Relaxed point defects in TbTaO4 (C2/c)

Each is one defect in a periodic cell, named by the atoms that it adds and removes. Nearby atoms may have rearranged, and its site needn't be the most stable one. Unless it was free, the lattice is the bulk crystal's, which may come from another functional.

Tb in place of one O atom (O39Ta10Tb11, charge -3), loosely relaxed in r2SCAN:
60
Lattice="7.2174 5.4971 3.8442 7.2174 -5.4971 3.8442 3.0912 5.4971 -7.6984" pbc="T T T"
O 3.911 5.11 -6.623
O 5.501 3.213 -5.206
O 5.917 5.812 -4.921
Tb 7.601 4.092 -4.814
Ta 4.1 4.408 -4.838
O 2.736 3.168 -4.497
O 7.281 2.292 -3.326
O 10.959 7.754 -3.334
Ta 5.965 1.007 -3.026
Ta 9.62 6.52 -2.93
Tb 9.423 1.453 -2.843
O 7.664 5.16 -2.787
O 4.597 2.294 -2.627
O 8.116 7.836 -2.6
O 11.456 2.199 -2.357
O 9.079 3.14 -1.312
Tb 4.483 4.006 -1.163
O 6.051 0.359 -1.138
O 9.622 5.782 -1.083
Tb 7.844 -1.476 -0.982
Ta 15.013 4.406 -0.954
Ta 7.819 4.503 -0.972
O 12.947 5.752 -0.981
O 2.49 0.343 -0.86
O 6.129 5.87 -0.879
O 9.576 0.296 -0.842
Tb 11.062 3.936 -0.718
O 6.494 3.222 -0.606
O 13.423 3.209 -0.604
O 4.153 2.235 0.461
O 11.052 2.242 0.7
O 4.502 -0.342 0.823
O 11.494 -0.341 0.787
Tb 6.216 1.462 0.885
Tb 13.276 1.518 0.899
O 7.99 5.214 0.854
O 14.881 5.24 0.881
O 7.934 -0.239 1.028
Ta 2.659 1.045 0.963
Ta 9.639 1.005 1.026
O 11.347 5.205 1.107
Tb 9.628 7.071 1.053
O 8.355 2.329 1.33
O 6.011 3.19 2.377
O 12.932 3.222 2.517
O 9.415 -2.214 2.615
O 9.914 0.357 2.816
O 6.064 0.431 2.906
Tb 8.061 4.059 2.866
Ta 11.575 4.453 2.884
Ta 7.751 -0.922 2.987
O 10.18 3.25 3.232
O 6.568 -2.282 3.399
O 14.76 2.339 4.427
Ta 13.381 1.075 4.84
Tb 10 1.582 4.77
Tb 9.894 -1.62 4.888
O 11.731 -0.198 4.853
O 12.074 2.391 5.198
O 13.649 0.372 6.657

Tb in place of one O atom (O39Ta10Tb11, charge +2, atomic moments summing to 0.9 μB), loosely relaxed in r2SCAN:
60
Lattice="7.2174 5.4971 3.8442 7.2174 -5.4971 3.8442 3.0912 5.4971 -7.6984" pbc="T T T"
O 3.988 5.128 -6.617
O 5.495 3.223 -5.162
O 5.935 5.809 -4.916
Tb 7.56 4.044 -4.763
Ta 4.072 4.41 -4.805
O 2.702 3.187 -4.494
O 10.904 7.713 -3.254
O 7.322 2.296 -3.25
Ta 5.946 1.079 -2.991
Tb 9.459 1.451 -2.855
Ta 9.463 6.596 -2.93
O 7.664 5.189 -2.767
O 4.587 2.33 -2.637
O 8.085 7.842 -2.626
O 11.621 2.238 -2.483
O 9.148 3.168 -1.307
O 6.08 0.381 -1.155
Tb 4.505 4.048 -1.183
O 9.679 5.831 -1.156
Tb 7.843 -1.426 -1.003
Ta 7.825 4.443 -0.975
O 12.956 5.821 -0.963
Ta 14.987 4.369 -0.905
O 2.506 0.33 -0.849
O 9.617 0.344 -0.822
O 6.072 5.89 -0.832
O 13.408 3.293 -0.692
O 6.468 3.214 -0.594
Tb 11.095 3.979 -0.649
O 3.981 2.302 0.593
O 11.051 2.28 0.737
O 4.483 -0.31 0.841
O 11.507 -0.307 0.808
O 8.036 5.21 0.802
O 14.986 5.202 0.836
O 7.887 -0.223 0.942
Tb 6.198 1.48 0.908
Tb 13.191 1.498 0.934
Ta 2.674 0.952 0.966
Ta 9.647 1.043 1.048
Tb 9.678 7.01 0.973
O 11.354 5.224 1.127
O 8.318 2.319 1.337
O 12.966 3.227 2.522
O 9.417 -2.216 2.581
O 5.982 3.114 2.573
Ta 7.765 -1.195 2.653
Tb 8.082 4.05 2.839
O 9.85 0.326 2.857
Ta 11.599 4.436 2.885
O 6.293 0.271 2.979
O 10.18 3.259 3.232
O 6.517 -2.406 3.251
O 14.795 2.394 4.549
Tb 9.761 -1.439 4.756
Ta 13.432 1.122 4.824
Tb 9.961 1.686 4.789
O 11.741 -0.376 4.958
O 12.05 2.334 5.137
O 13.589 0.307 6.606

Tb in place of one O atom (O39Ta10Tb11, charge +4, atomic moments summing to 0.8 μB), loosely relaxed in r2SCAN:
60
Lattice="7.2174 5.4971 3.8442 7.2174 -5.4971 3.8442 3.0912 5.4971 -7.6984" pbc="T T T"
O 3.996 5.16 -6.607
O 5.496 3.244 -5.148
O 5.914 5.828 -4.89
Ta 4.062 4.414 -4.796
Tb 7.553 4.065 -4.714
O 2.676 3.188 -4.523
O 7.313 2.29 -3.255
O 10.94 7.709 -3.26
Ta 5.934 1.075 -3.026
Ta 9.427 6.688 -2.983
Tb 9.445 1.44 -2.847
O 4.597 2.341 -2.654
O 7.62 5.233 -2.745
O 8.04 7.909 -2.683
O 11.613 2.287 -2.485
O 9.198 3.183 -1.307
O 9.79 5.795 -1.325
O 6.073 0.396 -1.183
Tb 4.565 4.024 -1.206
Tb 7.835 -1.383 -1.079
Ta 7.867 4.443 -0.992
O 12.809 5.814 -0.977
Ta 15.001 4.3 -0.918
O 2.517 0.339 -0.825
O 9.616 0.363 -0.803
O 6.048 5.909 -0.775
O 13.398 3.296 -0.748
O 6.504 3.229 -0.589
Tb 11.142 3.925 -0.551
O 3.934 2.375 0.605
O 8.108 5.273 0.746
O 11.48 -0.309 0.835
O 11.044 2.267 0.811
O 14.974 5.202 0.777
O 7.59 -2.99 0.896
O 4.485 -0.25 0.879
O 7.835 -0.222 0.87
Tb 6.207 1.482 0.896
Tb 9.729 7.002 0.947
Ta 2.668 0.948 0.991
Tb 13.171 1.485 0.982
Ta 9.632 1.022 1.073
O 11.326 5.212 1.156
O 8.326 2.316 1.329
Ta 7.752 -1.413 2.395
O 9.491 -2.266 2.545
O 6.005 3.045 2.606
O 12.976 3.236 2.563
Tb 8.119 4.05 2.834
O 9.733 0.262 2.903
Ta 11.61 4.459 2.925
O 6.436 0.17 3.048
O 6.502 -2.421 3.304
O 10.202 3.269 3.256
Tb 9.671 -1.456 4.669
Tb 9.998 1.714 4.824
Ta 13.437 1.132 4.854
O 11.644 -0.397 4.996
O 12.08 2.35 5.169
O 13.588 0.248 6.573

Tb in place of one O atom (O39Ta10Tb11, charge -2, atomic moments summing to 0.8 μB), loosely relaxed in r2SCAN:
60
Lattice="7.2174 5.4971 3.8442 7.2174 -5.4971 3.8442 3.0912 5.4971 -7.6984" pbc="T T T"
O 3.906 5.117 -6.623
O 5.504 3.225 -5.204
O 5.918 5.824 -4.923
Tb 7.598 4.079 -4.809
Ta 4.098 4.418 -4.839
O 2.729 3.188 -4.5
O 7.28 2.286 -3.324
O 10.939 7.73 -3.277
Ta 5.961 1.005 -3.023
Tb 9.42 1.447 -2.851
Ta 9.531 6.571 -2.939
O 7.684 5.183 -2.796
O 4.608 2.296 -2.634
O 8.104 7.824 -2.581
O 11.452 2.219 -2.378
O 9.081 3.156 -1.334
Tb 4.499 4.002 -1.157
O 6.066 0.369 -1.138
O 9.65 5.819 -1.12
Tb 7.831 -1.446 -0.977
Ta 14.987 4.397 -0.975
Ta 7.821 4.502 -0.974
O 12.936 5.756 -0.989
O 6.121 5.875 -0.877
O 2.503 0.348 -0.846
O 9.575 0.318 -0.833
Tb 11.061 3.935 -0.709
O 6.505 3.225 -0.578
O 13.406 3.205 -0.607
O 4.152 2.27 0.493
O 11.035 2.248 0.718
O 4.52 -0.322 0.836
O 11.491 -0.327 0.795
O 8.018 5.219 0.844
Tb 6.215 1.471 0.895
Tb 13.218 1.514 0.905
O 14.882 5.218 0.858
O 7.938 -0.251 1.016
Ta 9.638 0.996 1.041
Ta 2.66 1.071 0.968
Tb 9.655 7.049 1.024
O 11.349 5.209 1.114
O 8.351 2.314 1.354
O 6.006 3.153 2.445
O 12.927 3.234 2.517
O 9.425 -2.263 2.575
O 9.868 0.309 2.842
Ta 7.808 -1.037 2.909
O 6.168 0.378 2.938
Tb 8.063 4.059 2.867
Ta 11.571 4.462 2.899
O 10.175 3.253 3.243
O 6.56 -2.333 3.355
O 14.772 2.347 4.426
Ta 13.4 1.09 4.831
Tb 10.014 1.601 4.777
Tb 9.864 -1.57 4.864
O 11.741 -0.189 4.858
O 12.08 2.399 5.177
O 13.624 0.35 6.634

Tb in place of one Ta atom (O40Ta9Tb11, charge -1, atomic moments summing to 0.8 μB), loosely relaxed in r2SCAN:
60
Lattice="7.2174 5.4971 3.8442 7.2174 -5.4971 3.8442 3.0912 5.4971 -7.6984" pbc="T T T"
O 3.992 5.19 -6.603
O 5.556 3.199 -5.136
O 5.949 5.86 -4.959
Ta 4.11 4.344 -4.856
Tb 7.682 4.077 -4.811
O 2.711 3.106 -4.606
O 7.378 2.32 -3.246
O 11.141 8.006 -3.229
O 11.417 5.151 -3.052
Ta 5.981 1.136 -2.914
Tb 9.486 1.434 -2.897
Tb 9.486 6.716 -2.896
O 7.555 5.151 -2.741
O 4.57 2.319 -2.571
O 7.832 8.007 -2.566
O 11.594 2.319 -2.546
O 9.2 3.141 -1.345
O 6.151 0.372 -1.117
Tb 7.792 -1.424 -0.965
Tb 4.332 4.038 -0.969
Tb 11.291 4.077 -0.982
Ta 7.867 4.404 -0.993
O 9.583 5.692 -0.96
O 9.531 0.305 -0.869
Ta 14.864 4.342 -0.937
O 2.514 0.372 -0.822
O 13.023 5.86 -0.833
O 13.417 3.198 -0.659
O 6.445 3.211 -0.605
O 4.093 2.319 0.633
O 11.056 2.291 0.558
O 11.462 -0.397 0.761
O 4.487 -0.322 0.816
O 7.896 5.158 0.836
O 14.981 5.19 0.809
Ta 9.676 1.074 0.933
Ta 2.683 1.136 0.976
Tb 6.205 1.433 0.952
Tb 13.126 1.452 0.97
Tb 9.677 6.93 0.954
O 7.986 -0.338 1.068
O 11.395 5.175 1.089
O 8.306 2.301 1.304
O 9.437 -2.285 2.508
O 12.902 3.205 2.586
O 9.94 0.37 2.72
O 5.955 3.106 2.666
Ta 8.016 -1.092 2.897
O 6.298 0.194 2.866
Tb 8.091 4.073 2.869
Ta 11.55 4.432 2.875
O 13.159 0.37 3.031
O 6.684 -2.358 3.249
O 10.199 3.205 3.163
O 14.793 2.301 4.446
Ta 13.423 1.074 4.818
Tb 9.973 1.452 4.781
O 11.638 -0.398 4.989
O 12.043 2.29 5.194
O 13.57 0.305 6.619

Ta in place of one O atom (O39Ta11Tb10, charge +1), loosely relaxed in r2SCAN:
60
Lattice="7.2174 5.4971 3.8442 7.2174 -5.4971 3.8442 3.0912 5.4971 -7.6984" pbc="T T T"
O 3.913 5.149 -6.641
O 5.499 3.243 -5.184
O 5.921 5.883 -4.955
Ta 4.09 4.434 -4.857
Tb 7.567 4.069 -4.798
O 2.718 3.204 -4.512
O 10.894 7.736 -3.254
O 7.343 2.342 -3.206
Ta 5.987 1.114 -2.886
Tb 9.453 1.462 -2.861
Ta 9.429 6.661 -2.914
O 7.636 5.217 -2.758
O 8.028 7.89 -2.657
O 4.583 2.327 -2.626
O 11.521 2.276 -2.474
O 9.181 3.207 -1.307
Tb 4.541 4.018 -1.175
O 9.664 5.865 -1.156
O 6.16 0.346 -1.095
Tb 7.843 -1.405 -0.95
Ta 7.851 4.453 -0.978
O 13.377 3.294 -0.93
Ta 14.943 4.408 -0.922
O 2.506 0.31 -0.849
O 9.583 0.373 -0.815
Tb 11.159 4.048 -0.754
O 6.013 5.864 -0.821
O 13.03 5.881 -0.798
O 6.529 3.197 -0.596
O 4.178 2.309 0.487
O 11.053 2.287 0.689
O 4.513 -0.328 0.832
O 11.509 -0.306 0.786
O 8.029 5.21 0.808
O 15.012 5.172 0.841
Ta 2.704 1.084 0.914
Tb 6.247 1.458 0.933
Tb 13.153 1.486 0.922
O 7.99 -0.278 1.047
Tb 9.696 6.994 0.984
Ta 9.678 1.006 1.055
O 11.376 5.2 1.155
O 8.35 2.287 1.379
O 12.961 3.202 2.532
O 9.399 -2.358 2.628
O 5.964 3.175 2.557
Ta 7.833 -1.102 2.89
O 9.892 0.2 2.868
Tb 8.095 4.044 2.856
Ta 11.562 4.385 2.912
O 6.246 0.334 3.017
O 6.534 -2.354 3.293
O 10.172 3.188 3.255
O 14.802 2.366 4.493
Ta 9.759 -1.717 4.593
Ta 13.426 1.164 4.785
Tb 9.91 1.508 4.853
O 11.481 -0.416 4.961
O 12.013 2.314 5.139
O 13.495 0.326 6.546

Ta in place of one O atom (O39Ta11Tb10, charge +3), loosely relaxed in r2SCAN:
60
Lattice="7.2174 5.4971 3.8442 7.2174 -5.4971 3.8442 3.0912 5.4971 -7.6984" pbc="T T T"
O 3.974 5.168 -6.619
O 5.487 3.26 -5.145
O 5.904 5.838 -4.903
Ta 4.059 4.431 -4.805
Tb 7.569 4.044 -4.734
O 2.692 3.194 -4.517
O 10.875 7.742 -3.262
O 7.357 2.34 -3.166
Ta 5.995 1.104 -2.89
Tb 9.471 1.463 -2.856
Ta 9.398 6.682 -2.917
O 7.632 5.224 -2.73
O 8.012 7.915 -2.693
O 4.594 2.323 -2.638
O 11.679 2.3 -2.638
O 9.217 3.207 -1.326
Tb 4.573 4.006 -1.208
O 9.71 5.869 -1.2
O 6.11 0.338 -1.081
Tb 7.833 -1.395 -0.975
O 13.37 3.325 -0.955
Ta 7.863 4.423 -0.966
O 2.516 0.271 -0.855
Ta 14.932 4.408 -0.911
O 9.613 0.384 -0.795
Tb 11.188 4.05 -0.756
O 6.03 5.876 -0.788
O 13.043 5.905 -0.824
O 6.516 3.188 -0.559
O 3.972 2.281 0.557
O 11.051 2.285 0.697
O 11.476 -0.303 0.832
O 8.062 5.236 0.784
O 15.015 5.19 0.846
O 4.458 -0.336 0.859
O 7.948 -0.241 0.999
Ta 2.691 0.907 0.955
Tb 6.225 1.452 0.952
Tb 13.146 1.483 0.966
Tb 9.724 6.973 0.955
Ta 9.672 1.032 1.082
O 11.396 5.191 1.14
O 8.328 2.296 1.366
O 5.931 3.159 2.533
O 9.467 -2.311 2.581
O 12.972 3.183 2.563
Ta 7.83 -1.233 2.706
Tb 8.076 4.039 2.829
O 9.804 0.202 2.944
Ta 11.577 4.384 2.895
O 6.339 0.252 3.058
O 10.172 3.19 3.231
O 6.526 -2.415 3.262
Ta 9.801 -1.571 4.528
O 14.829 2.451 4.602
Ta 13.453 1.207 4.795
O 11.426 -0.425 4.935
Tb 9.913 1.638 4.873
O 12.016 2.323 5.148
O 13.485 0.305 6.522

Ta in place of one O atom (O39Ta11Tb10, charge +5), loosely relaxed in r2SCAN:
60
Lattice="7.2174 5.4971 3.8442 7.2174 -5.4971 3.8442 3.0912 5.4971 -7.6984" pbc="T T T"
O 4.014 5.049 -6.602
O 5.52 3.17 -5.155
O 6.023 5.723 -4.886
Ta 4.085 4.303 -4.768
Tb 7.624 3.984 -4.723
O 2.662 3.148 -4.518
O 10.886 7.747 -3.254
O 7.401 2.378 -3.133
Ta 5.973 1.205 -2.861
Tb 9.476 1.475 -2.85
Ta 9.382 6.743 -2.858
O 4.56 2.438 -2.661
O 7.666 5.251 -2.697
O 8 7.978 -2.708
O 11.712 2.095 -2.47
O 9.24 3.211 -1.286
Tb 4.507 4.208 -1.26
O 9.734 5.909 -1.16
O 6.089 0.365 -1.111
Tb 7.843 -1.363 -0.958
Ta 7.823 4.39 -0.969
O 2.412 0.218 -0.914
O 13.348 3.329 -0.915
O 9.602 0.353 -0.841
Ta 14.966 4.522 -0.848
O 13.136 5.883 -0.772
Tb 11.132 4.167 -0.672
O 6.402 3.225 -0.637
O 3.942 2.078 0.48
O 11.501 -0.223 0.744
O 11.09 2.431 0.725
O 7.669 -2.99 0.799
O 4.435 -0.436 0.808
O 7.997 5.271 0.75
Ta 2.672 0.558 0.948
Ta 9.662 1.187 0.929
Tb 6.202 1.469 0.922
Tb 13.175 1.502 0.914
O 15.078 5.237 0.894
O 7.864 -0.213 1.008
Tb 9.711 6.99 0.982
O 8.255 2.397 1.204
O 11.385 5.268 1.151
O 5.846 3.181 2.521
O 13.011 3.156 2.586
O 9.767 0.406 2.683
O 9.533 -2.179 2.82
Ta 7.916 -1.042 2.758
Tb 8.033 3.986 2.785
Ta 11.582 4.302 2.825
O 13.191 0.435 3.046
O 6.4 0.296 3.12
O 10.148 3.179 3.22
O 6.696 -2.33 3.277
Ta 9.906 -2.043 4.808
Ta 13.514 1.262 4.752
Tb 9.911 1.513 4.781
O 11.261 -0.621 4.88
O 12.012 2.263 5.16
O 13.416 0.32 6.489

Ta in place of one O atom (O39Ta11Tb10, charge +7), relaxed in r2SCAN:
60
Lattice="7.2174 5.4971 3.8442 7.2174 -5.4971 3.8442 3.0912 5.4971 -7.6984" pbc="T T T"
O 4.05 5.047 -6.64
O 5.459 3.214 -5.105
O 5.894 5.757 -4.857
Ta 4.06 4.426 -4.756
Tb 7.554 3.994 -4.707
O 2.708 3.206 -4.473
O 10.847 7.742 -3.31
Tb 9.486 1.426 -3.064
O 7.442 2.346 -3.103
Ta 9.403 6.65 -2.959
Ta 6.036 1.146 -2.833
O 11.697 2.146 -2.668
O 7.699 5.152 -2.695
O 8.045 7.867 -2.663
O 4.649 2.407 -2.621
Tb 4.697 4.163 -1.31
O 9.746 5.857 -1.216
O 6.181 0.317 -1.085
O 9.598 0.377 -1.085
O 13.379 3.363 -1.083
Tb 7.892 -1.363 -1.032
O 9.33 3.032 -0.99
Ta 14.983 4.563 -1.012
O 2.464 0.195 -0.919
Ta 7.926 4.431 -0.915
O 6.095 5.925 -0.823
O 13.11 5.904 -0.793
Tb 11.272 4.279 -0.697
O 6.547 3.237 -0.564
Ta 9.693 1.513 0.448
O 3.953 2.133 0.437
O 11.233 2.572 0.738
O 8.067 5.372 0.744
O 4.413 -0.436 0.814
O 11.211 -0.041 0.843
O 15.065 5.17 0.775
O 7.712 -2.808 0.949
Ta 2.686 0.607 0.92
Tb 6.202 1.454 0.927
Tb 13.214 1.515 0.945
O 8.084 -0.138 0.977
Tb 9.778 7.031 0.975
O 11.462 5.261 1.189
O 8.294 2.325 1.353
O 5.849 3.191 2.497
Ta 7.821 -1.168 2.552
O 9.642 -1.976 2.654
O 13.065 3.077 2.764
Tb 8.048 3.998 2.796
Ta 11.591 4.243 2.853
O 6.327 0.229 2.967
O 6.565 -2.371 3.18
O 10.172 3.092 3.204
O 8.481 -0.564 4.425
Ta 9.893 -1.966 4.654
O 11.275 -0.546 4.719
Ta 13.514 1.41 4.68
Tb 9.83 1.594 4.925
O 11.965 2.27 5.157
O 13.423 0.36 6.356

Ta in place of one O atom (O39Ta11Tb10, charge -1), loosely relaxed in r2SCAN:
60
Lattice="7.2174 5.4971 3.8442 7.2174 -5.4971 3.8442 3.0912 5.4971 -7.6984" pbc="T T T"
O 3.928 5.116 -6.636
O 5.519 3.209 -5.195
Ta 4.111 4.385 -4.857
O 5.945 5.815 -4.938
Tb 7.641 4.068 -4.81
O 2.718 3.187 -4.488
O 7.324 2.298 -3.296
O 10.918 7.758 -3.26
Ta 5.978 1.046 -2.97
Tb 9.434 1.45 -2.886
Ta 9.493 6.626 -2.914
O 7.653 5.176 -2.784
O 4.598 2.308 -2.628
O 8.034 7.83 -2.559
O 11.479 2.226 -2.416
O 9.114 3.168 -1.313
Tb 4.457 4.068 -1.173
O 6.106 0.363 -1.123
O 9.633 5.849 -1.103
Tb 7.826 -1.42 -0.957
Ta 14.943 4.41 -1.021
Ta 7.812 4.467 -0.987
O 2.492 0.338 -0.868
O 9.532 0.324 -0.877
O 12.973 5.803 -0.923
O 6.083 5.885 -0.879
Tb 11.087 4.016 -0.765
O 13.365 3.21 -0.692
O 6.466 3.227 -0.639
O 4.189 2.223 0.519
O 11.035 2.299 0.665
O 4.518 -0.367 0.824
O 11.485 -0.31 0.754
O 7.995 5.201 0.819
O 14.89 5.186 0.83
Tb 6.24 1.44 0.919
Tb 13.182 1.511 0.895
Ta 2.667 1.035 0.959
Ta 9.618 1.06 0.96
Tb 9.679 7.028 1.021
O 7.971 -0.29 1.093
O 11.367 5.208 1.114
O 8.308 2.354 1.292
O 5.969 3.163 2.493
O 12.926 3.206 2.55
O 9.898 0.433 2.741
O 9.518 -2.249 2.806
Tb 8.063 4.055 2.85
Ta 11.551 4.417 2.892
O 6.202 0.4 2.974
Ta 7.951 -0.928 3.115
O 10.153 3.234 3.244
O 6.657 -2.243 3.387
O 14.791 2.338 4.497
O 11.604 -0.327 4.798
Ta 13.412 1.119 4.779
Tb 9.946 1.484 4.772
Ta 9.957 -1.839 4.922
O 12.041 2.316 5.183
O 13.549 0.348 6.577

Ta in place of one O atom (O39Ta11Tb10, charge -3), loosely relaxed in r2SCAN:
60
Lattice="7.2174 5.4971 3.8442 7.2174 -5.4971 3.8442 3.0912 5.4971 -7.6984" pbc="T T T"
O 4.018 5.148 -6.628
O 5.551 3.137 -5.102
Tb 7.67 3.944 -5.011
O 5.906 5.79 -4.976
Ta 4.117 4.327 -4.859
O 2.695 3.105 -4.679
O 7.432 2.327 -3.217
O 11.118 7.866 -3.215
Ta 6.015 1.162 -2.912
Tb 9.518 1.357 -2.948
O 11.423 5.091 -2.931
Ta 9.451 7.04 -2.936
Ta 9.433 4.43 -2.797
O 7.511 5.2 -2.807
O 4.598 2.331 -2.593
O 11.582 2.288 -2.518
O 7.83 7.907 -2.533
O 9.572 5.972 -1.228
O 6.102 0.404 -1.136
Tb 7.766 -1.429 -1
Tb 4.327 4.009 -0.951
O 9.546 0.241 -0.916
Ta 14.877 4.31 -0.909
Ta 7.539 4.627 -0.854
O 2.557 0.389 -0.795
Tb 11.36 3.977 -0.766
O 13.065 5.803 -0.783
O 13.444 3.13 -0.662
O 6.412 3.17 -0.461
O 10.972 2.217 0.573
O 4.079 2.302 0.67
O 11.439 -0.469 0.754
O 4.538 -0.312 0.817
O 14.968 5.18 0.835
O 7.641 -0.336 0.94
Tb 9.699 6.952 0.904
Ta 9.47 0.905 0.98
Ta 2.667 1.128 0.996
Tb 6.184 1.431 1.002
Tb 13.029 1.406 0.952
O 8.219 5.174 0.982
O 11.334 5.22 1.103
O 8.264 2.261 1.444
O 9.478 -2.321 2.406
O 12.881 3.257 2.476
Ta 8.314 -0.887 2.788
O 5.972 3.026 2.829
O 10.067 0.32 2.859
O 12.932 0.363 2.937
Tb 8.121 4.033 2.906
Ta 11.536 4.456 2.876
O 6.309 0.354 3.107
O 6.688 -2.32 3.248
O 10.208 3.236 3.281
O 14.825 2.305 4.346
Ta 13.622 0.95 4.76
Tb 10.032 1.375 4.836
O 11.616 -0.515 5.027
O 12.078 2.176 5.157
O 13.55 0.188 6.632

Ta in place of one O atom (O39Ta11Tb10, charge +2, atomic moments summing to 0.8 μB), loosely relaxed in r2SCAN:
60
Lattice="7.2174 5.4971 3.8442 7.2174 -5.4971 3.8442 3.0912 5.4971 -7.6984" pbc="T T T"
O 3.963 5.152 -6.624
O 5.496 3.236 -5.159
O 5.929 5.847 -4.932
Tb 7.568 4.043 -4.766
Ta 4.078 4.416 -4.828
O 2.702 3.191 -4.514
O 10.884 7.735 -3.256
O 7.36 2.344 -3.179
Ta 5.991 1.123 -2.875
Tb 9.471 1.458 -2.86
Ta 9.413 6.668 -2.908
O 7.642 5.217 -2.744
O 8.025 7.9 -2.675
O 4.582 2.333 -2.62
O 11.623 2.281 -2.555
O 9.205 3.205 -1.316
Tb 4.532 4.03 -1.175
O 9.684 5.868 -1.17
O 6.132 0.34 -1.084
Tb 7.839 -1.4 -0.967
Ta 7.853 4.428 -0.972
O 13.372 3.315 -0.94
Ta 14.936 4.415 -0.915
O 2.505 0.294 -0.841
O 9.602 0.372 -0.812
O 6.021 5.869 -0.812
O 13.047 5.894 -0.788
Tb 11.174 4.063 -0.743
O 6.509 3.19 -0.582
O 4.059 2.292 0.527
O 11.06 2.291 0.689
O 4.479 -0.338 0.845
O 11.502 -0.305 0.799
O 8.042 5.215 0.796
O 15.025 5.186 0.849
Ta 2.709 0.982 0.943
Tb 6.229 1.464 0.942
Tb 13.154 1.483 0.942
O 7.959 -0.248 1.009
Tb 9.705 6.984 0.973
Ta 9.677 1.031 1.053
O 11.377 5.203 1.159
O 8.335 2.299 1.359
O 5.945 3.168 2.547
O 12.969 3.191 2.539
O 9.41 -2.325 2.609
Ta 7.818 -1.151 2.776
Tb 8.082 4.035 2.845
O 9.853 0.219 2.873
Ta 11.57 4.374 2.902
O 6.288 0.295 3.036
O 10.17 3.186 3.243
O 6.539 -2.388 3.27
O 14.813 2.397 4.527
Ta 9.749 -1.595 4.561
Ta 13.44 1.177 4.786
Tb 9.911 1.55 4.863
O 11.475 -0.423 4.952
O 12.016 2.314 5.14
O 13.5 0.317 6.539

Ta in place of one O atom (O39Ta11Tb10, charge +4, atomic moments summing to 0.8 μB), loosely relaxed in r2SCAN:
60
Lattice="7.2174 5.4971 3.8442 7.2174 -5.4971 3.8442 3.0912 5.4971 -7.6984" pbc="T T T"
O 4.015 5.097 -6.616
O 5.506 3.182 -5.156
O 5.986 5.737 -4.889
Ta 4.087 4.352 -4.795
Tb 7.592 3.991 -4.724
O 2.686 3.164 -4.508
O 10.88 7.741 -3.264
O 7.396 2.356 -3.148
Ta 5.984 1.168 -2.868
Tb 9.48 1.453 -2.867
Ta 9.396 6.707 -2.872
O 7.66 5.229 -2.699
O 8.017 7.935 -2.678
O 4.58 2.396 -2.632
O 11.694 2.152 -2.513
O 9.233 3.195 -1.294
Tb 4.516 4.144 -1.234
O 9.739 5.886 -1.169
O 6.105 0.359 -1.098
Tb 7.852 -1.372 -0.973
Ta 7.847 4.391 -0.96
O 2.467 0.243 -0.887
O 13.371 3.296 -0.875
Ta 14.92 4.454 -0.874
O 9.614 0.352 -0.846
O 13.099 5.89 -0.788
Tb 11.162 4.108 -0.669
O 6.432 3.219 -0.62
O 3.939 2.163 0.566
O 11.087 2.372 0.724
O 7.664 -2.992 0.79
O 4.459 -0.402 0.834
O 11.507 -0.262 0.768
O 8.029 5.27 0.762
Tb 6.193 1.482 0.931
Tb 13.168 1.493 0.928
O 15.054 5.208 0.866
O 7.884 -0.195 0.978
Ta 2.713 0.701 0.955
Ta 9.651 1.152 0.958
Tb 9.728 6.988 0.971
O 8.272 2.393 1.238
O 11.402 5.248 1.161
O 5.885 3.184 2.523
O 13.006 3.167 2.58
O 9.502 -2.215 2.727
Ta 7.868 -1.101 2.704
O 9.79 0.383 2.715
Tb 8.048 4.019 2.803
Ta 11.589 4.333 2.859
O 6.375 0.275 3.093
O 13.197 0.415 3.068
O 10.158 3.192 3.223
O 6.637 -2.363 3.254
Ta 9.765 -1.85 4.72
Ta 13.505 1.255 4.772
Tb 9.908 1.552 4.792
O 11.252 -0.571 4.894
O 12.01 2.28 5.15
O 13.432 0.316 6.488

Ta in place of one O atom (O39Ta11Tb10, charge +6, atomic moments summing to 0.9 μB), loosely relaxed in r2SCAN:
60
Lattice="7.2174 5.4971 3.8442 7.2174 -5.4971 3.8442 3.0912 5.4971 -7.6984" pbc="T T T"
O 4.047 5.057 -6.639
O 5.458 3.214 -5.084
O 5.876 5.761 -4.858
Ta 4.058 4.433 -4.767
Tb 7.553 4.01 -4.719
O 2.708 3.205 -4.469
O 10.845 7.777 -3.288
Tb 9.498 1.435 -3.064
O 7.431 2.339 -3.123
Ta 9.421 6.65 -2.964
Ta 6.032 1.128 -2.846
O 11.696 2.17 -2.713
O 7.704 5.148 -2.706
O 8.053 7.857 -2.653
O 4.638 2.375 -2.605
Tb 4.654 4.116 -1.274
O 9.753 5.83 -1.23
O 6.173 0.315 -1.086
O 9.583 0.366 -1.089
Tb 7.879 -1.38 -1.033
O 9.31 3.009 -1
O 13.436 3.332 -1.001
Ta 14.981 4.529 -0.991
O 2.495 0.215 -0.911
Ta 7.916 4.419 -0.929
O 6.097 5.899 -0.828
O 13.088 5.898 -0.807
Tb 11.289 4.21 -0.742
O 6.54 3.222 -0.574
Ta 9.674 1.489 0.452
O 3.973 2.146 0.532
O 11.218 2.53 0.717
O 8.074 5.337 0.742
O 4.416 -0.436 0.817
O 15.058 5.181 0.785
O 7.683 -2.856 0.915
O 11.194 -0.07 0.854
Ta 2.688 0.688 0.927
Tb 6.182 1.46 0.935
Tb 13.213 1.507 0.944
O 8.078 -0.147 0.967
Tb 9.772 7.006 0.958
O 11.465 5.229 1.163
O 8.289 2.317 1.36
O 5.9 3.207 2.493
O 9.594 -2.016 2.63
Ta 7.835 -1.165 2.555
O 13.046 3.086 2.724
Tb 8.064 4.014 2.799
Ta 11.587 4.266 2.857
O 6.302 0.256 2.962
O 6.563 -2.342 3.195
O 10.176 3.094 3.197
O 8.502 -0.425 4.331
Ta 9.905 -1.85 4.669
Ta 13.498 1.361 4.697
O 11.34 -0.468 4.772
Tb 9.836 1.623 4.93
O 11.977 2.283 5.162
O 13.467 0.364 6.392
